Relaxed structures: Fm-3m Li2Te(110) on F-43m GaN(100)

2 cells of Li2Te(110) on 6 of GaN(100), with [1-10] along [001]; the film is strained by +4.0% and −1.9% in the plane and −0.7% along its normal. The learned potential PET-MAD placed the film on the substrate, for up to three pairs of terminations. DFT then relaxed up to 6 Å on each side of the interface, with the rest of the substrate held and the rest of the film rigid, and the same atoms of each slab alone.

The interface (54 Ga, 32 Li, 54 N and 16 Te atoms), relaxed in r2SCAN+rVV10:
156
Lattice="3.1795 3.1795 0 -9.5386 9.5386 0 0 0 50.4" pbc="T T F"
Ga -1.588 4.769 6.727
Ga -4.768 7.948 6.727
Ga -7.947 11.128 6.727
N -0.079 1.592 7.289
N -3.258 4.771 7.289
N 0.078 4.771 7.295
N -6.438 7.951 7.289
N -3.102 7.95 7.295
N -6.281 11.13 7.295
Ga -0.001 0.003 8.421
Ga -3.18 3.183 8.421
Ga 0.001 3.18 8.421
Ga -6.36 6.362 8.421
Ga -3.178 6.359 8.421
Ga -6.358 9.539 8.421
N -1.589 3.177 9.549
N -4.769 6.356 9.549
N -7.949 9.536 9.549
N 1.59 3.185 9.55
N -1.59 6.364 9.55
N -4.769 9.544 9.55
Ga -1.589 1.591 10.672
Ga 1.59 1.591 10.671
Ga -4.768 4.77 10.672
Ga -1.589 4.771 10.671
Ga -7.948 7.95 10.672
Ga -4.769 7.95 10.671
N 0 1.59 11.79
N -3.179 4.769 11.79
N 0 4.769 11.79
N -6.359 7.949 11.79
N -3.179 7.949 11.79
N -6.359 11.128 11.79
Ga 0 0 12.915
Ga -3.18 3.179 12.915
Ga 0 3.179 12.915
Ga -6.359 6.359 12.915
Ga -3.179 6.359 12.915
Ga -6.359 9.539 12.915
N -1.59 3.179 14.039
N 1.59 3.179 14.039
N -4.769 6.359 14.039
N -1.59 6.359 14.039
N -7.949 9.539 14.039
N -4.769 9.539 14.039
Ga -1.59 1.59 15.163
Ga 1.59 1.59 15.163
Ga -4.769 4.769 15.163
Ga -1.59 4.769 15.163
Ga -7.949 7.949 15.163
Ga -4.769 7.949 15.163
N 0 1.59 16.287
N -3.179 4.769 16.287
N 0 4.769 16.287
N -6.359 7.949 16.287
N -3.179 7.949 16.287
N -6.359 11.128 16.287
Ga 0 0 17.411
Ga -3.179 3.179 17.411
Ga 0 3.179 17.411
Ga -6.359 6.359 17.411
Ga -3.179 6.359 17.411
Ga -6.359 9.539 17.411
N -1.59 3.179 18.535
N 1.59 3.179 18.535
N -4.769 6.359 18.535
N -1.59 6.359 18.535
N -7.949 9.539 18.535
N -4.769 9.539 18.535
Ga -1.59 1.59 19.659
Ga 1.59 1.59 19.659
Ga -4.769 4.769 19.659
Ga -1.59 4.769 19.659
Ga -7.949 7.949 19.659
Ga -4.769 7.949 19.659
N -0.004 1.597 20.77
N -3.182 4.776 20.793
N -0.006 4.778 20.78
N -6.354 7.94 20.772
N -3.173 7.936 20.788
N -6.359 11.126 20.765
Ga -0.023 3.185 21.889
Ga 3.176 3.18 21.872
Ga -6.348 6.351 21.898
Ga -3.171 6.358 21.937
Ga -0.01 6.365 21.912
Ga -6.339 9.535 21.878
N -1.607 3.18 23.037
N 1.577 3.193 22.971
N -4.782 6.381 23.043
N -7.939 9.524 22.959
N -4.755 9.539 23.006
N -1.567 6.337 23.072
Ga -7.946 11.121 24.039
Ga 1.585 4.755 24.135
Ga -7.938 7.954 24.113
Ga -1.558 4.727 24.214
Ga -4.762 4.789 24.156
Ga -4.796 7.987 24.178
N -6.351 11.183 25.143
N 0 1.509 25.168
N -3.204 8 25.246
N -3.177 4.749 25.305
N 0.049 4.69 25.399
N -6.391 8.009 25.361
Ga -3.054 6.39 26.113
Ga -6.599 9.672 26.146
Ga 0.277 3.015 26.167
Li -6.367 12.686 26.336
Li -6.352 6.371 26.409
Li -3.149 3.169 26.455
Te -7.948 10.941 28.134
Te -2.041 6.909 28.382
Li -3.625 5.335 29.85
Te -6.162 7.796 30.104
Li -3.565 8.382 30.119
Li -5.763 10.588 30.081
Te -1.381 3.015 30.158
Li 1.425 3.445 30.166
Li -0.749 5.552 30.319
Li -0.172 1.837 32.408
Li -2.557 4.221 32.408
Li -4.941 6.606 32.408
Te -2.159 7.003 32.408
Li -7.326 8.991 32.408
Te -6.928 11.773 32.408
Te -1.364 3.029 34.684
Li 1.418 3.426 34.684
Li -0.967 5.811 34.684
Te -6.133 7.798 34.684
Li -3.351 8.196 34.684
Li -5.736 10.58 34.684
Li -0.172 1.837 36.96
Li -2.557 4.221 36.96
Li -4.941 6.606 36.96
Te -2.159 7.003 36.96
Li -7.326 8.991 36.96
Te -6.928 11.773 36.96
Te -1.364 3.029 39.237
Li 1.418 3.426 39.237
Li -0.967 5.811 39.237
Te -6.133 7.798 39.237
Li -3.351 8.196 39.237
Li -5.736 10.58 39.237
Li -0.191 1.854 41.495
Li -2.542 4.207 41.496
Li -4.96 6.623 41.495
Te -2.159 7.004 41.535
Li -7.311 8.976 41.496
Te -6.928 11.773 41.535
Li 1.268 3.581 43.585
Li -0.808 5.656 43.579
Li -3.501 8.35 43.585
Li -5.577 10.425 43.579
Te -1.361 3.029 43.725
Te -6.131 7.799 43.725

The strained slab of Fm-3m Li2Te(110) alone (32 Li and 16 Te atoms), relaxed in r2SCAN+rVV10:
48
Lattice="3.1795 3.1795 0 -9.5386 9.5386 0 0 0 30.24" pbc="T T F"
Te -2.143 7.014 7.216
Te -6.915 11.777 7.216
Li -0.007 1.688 7.37
Li -2.691 4.385 7.366
Li -4.774 6.46 7.373
Li -7.463 9.148 7.366
Te -1.349 3.038 9.408
Li 1.439 3.414 9.442
Li -0.968 5.836 9.445
Te -6.122 7.806 9.409
Li -3.325 8.19 9.443
Li -5.739 10.602 9.447
Li -0.159 1.843 11.707
Li -2.544 4.228 11.707
Li -4.929 6.612 11.707
Te -2.146 7.01 11.707
Li -7.313 8.997 11.707
Te -6.916 11.779 11.707
Te -1.351 3.035 13.984
Li 1.431 3.433 13.984
Li -0.954 5.817 13.984
Te -6.121 7.804 13.984
Li -3.339 8.202 13.984
Li -5.723 10.587 13.984
Li -0.159 1.843 16.26
Li -2.544 4.228 16.26
Li -4.929 6.612 16.26
Te -2.146 7.01 16.26
Li -7.313 8.997 16.26
Te -6.916 11.779 16.26
Te -1.351 3.035 18.537
Li 1.431 3.433 18.537
Li -0.954 5.817 18.537
Te -6.121 7.804 18.537
Li -3.339 8.202 18.537
Li -5.723 10.587 18.537
Li -0.178 1.86 20.795
Li -2.529 4.213 20.796
Li -4.947 6.629 20.795
Te -2.146 7.01 20.835
Li -7.298 8.982 20.796
Te -6.916 11.779 20.835
Li 1.281 3.587 22.885
Li -0.795 5.662 22.878
Li -3.489 8.356 22.885
Li -5.565 10.432 22.878
Te -1.349 3.036 23.024
Te -6.118 7.805 23.024

The interface (54 Ga, 32 Li, 54 N and 16 Te atoms), relaxed in r2SCAN+rVV10:
156
Lattice="3.1795 3.1795 0 -9.5386 9.5386 0 0 0 51.2" pbc="T T F"
N -0.064 1.591 6.864
N -3.243 4.771 6.864
N -6.423 7.95 6.864
Ga 0.005 0.264 8.075
Ga 0.005 2.916 8.08
Ga -3.174 3.443 8.075
Ga -3.174 6.096 8.08
Ga -6.354 6.623 8.075
Ga -6.354 9.275 8.08
N -1.59 3.184 9.182
N 1.591 3.177 9.183
N -4.769 6.364 9.182
N -1.588 6.356 9.183
N -7.949 9.543 9.182
N -4.768 9.536 9.183
Ga -1.572 4.77 10.32
Ga 1.573 4.77 10.315
Ga -4.752 7.95 10.32
Ga -1.607 7.949 10.315
Ga -7.931 11.129 10.32
Ga -4.786 11.129 10.315
N 0 1.59 11.423
N -3.18 4.77 11.423
N 0.001 4.77 11.437
N -6.36 7.949 11.423
N -3.179 7.949 11.437
N -6.358 11.129 11.437
Ga 0 0 12.557
Ga -3.18 3.179 12.557
Ga 0 3.179 12.557
Ga -6.359 6.359 12.557
Ga -3.179 6.359 12.557
Ga -6.359 9.539 12.557
N -1.59 3.179 13.681
N 1.59 3.179 13.681
N -4.769 6.359 13.681
N -1.59 6.359 13.681
N -7.949 9.539 13.681
N -4.769 9.539 13.681
Ga -1.59 1.59 14.805
Ga 1.59 1.59 14.805
Ga -4.769 4.769 14.805
Ga -1.59 4.769 14.805
Ga -7.949 7.949 14.805
Ga -4.769 7.949 14.805
N 0 1.59 15.929
N -3.179 4.769 15.929
N 0 4.769 15.929
N -6.359 7.949 15.929
N -3.179 7.949 15.929
N -6.359 11.128 15.929
Ga 0 0 17.053
Ga -3.179 3.179 17.053
Ga 0 3.179 17.053
Ga -6.359 6.359 17.053
Ga -3.179 6.359 17.053
Ga -6.359 9.539 17.053
N -1.59 3.179 18.178
N 1.59 3.179 18.178
N -4.769 6.359 18.178
N -1.59 6.359 18.178
N -7.949 9.539 18.178
N -4.769 9.539 18.178
Ga -1.59 1.59 19.302
Ga 1.59 1.59 19.302
Ga -4.769 4.769 19.302
Ga -1.59 4.769 19.302
Ga -7.949 7.949 19.302
Ga -4.769 7.949 19.302
N 0 1.59 20.426
N -3.179 4.769 20.426
N 0 4.769 20.426
N -6.359 7.949 20.426
N -3.179 7.949 20.426
N -6.359 11.128 20.426
Ga -3.189 3.19 21.533
Ga 0.011 3.184 21.52
Ga -9.52 9.53 21.531
Ga -3.201 6.364 21.563
Ga -6.353 9.53 21.552
Ga -3.183 9.534 21.57
N -1.588 3.238 22.607
N 1.604 3.175 22.61
N -4.784 6.359 22.738
N -1.603 6.383 22.673
N -7.938 9.486 22.658
N -4.77 9.516 22.707
Ga -1.543 1.626 23.663
Ga -7.954 11.109 23.722
Ga -1.542 4.789 23.772
Ga -1.586 7.921 23.839
Ga -4.807 11.103 23.843
Ga -4.825 7.965 23.87
N -0.011 1.636 24.761
N 0.079 4.818 24.814
N -6.403 11.095 24.9
N -3.118 4.727 24.951
N -3.202 7.922 24.989
N -6.428 7.965 25.058
Ga 0.41 3.184 25.899
Ga -2.772 3.105 25.98
Ga 2.903 3.23 25.98
Ga -6.235 6.339 26.112
Ga -3.333 6.306 26.057
Ga -6.841 9.641 26.099
N -1.175 3.234 27.091
N -8.361 9.877 27.123
N -4.759 6.123 27.197
Li 0.044 1.671 28.039
Te -1.243 5.12 27.975
Li -3.996 4.944 28.39
Te -5.001 9.63 28.424
Li -5.464 7.009 28.683
Li -7.838 9.114 28.698
Li -6.384 10.882 30.728
Te 0.337 0.97 30.813
Li 0.79 3.696 30.824
Li -1.781 6.02 30.849
Li -4.051 8.445 30.803
Te -4.497 5.606 30.944
Li -0.881 2.097 33.078
Li -3.266 4.482 33.078
Te -0.484 4.879 33.078
Li -5.651 6.867 33.078
Li -8.035 9.251 33.078
Te -5.253 9.649 33.078
Te 0.311 0.905 35.354
Li 0.709 3.687 35.354
Te -4.458 5.674 35.354
Li -1.676 6.072 35.354
Li -4.061 8.456 35.354
Li -6.445 10.841 35.354
Li -0.881 2.097 37.63
Li -3.266 4.482 37.63
Te -0.484 4.879 37.63
Li -5.651 6.867 37.63
Li -8.035 9.251 37.63
Te -5.253 9.649 37.63
Te 0.311 0.905 39.907
Li 0.709 3.687 39.907
Te -4.458 5.674 39.907
Li -1.676 6.072 39.907
Li -4.061 8.456 39.907
Li -6.445 10.841 39.907
Li -0.867 2.083 42.166
Li -3.285 4.499 42.166
Te -0.484 4.88 42.206
Li -5.636 6.852 42.166
Li -8.054 9.268 42.166
Te -5.253 9.649 42.206
Li 0.867 3.532 44.249
Li -3.902 8.301 44.249
Li -1.826 6.226 44.255
Li -6.595 10.995 44.255
Te 0.314 0.905 44.395
Te -4.455 5.675 44.395
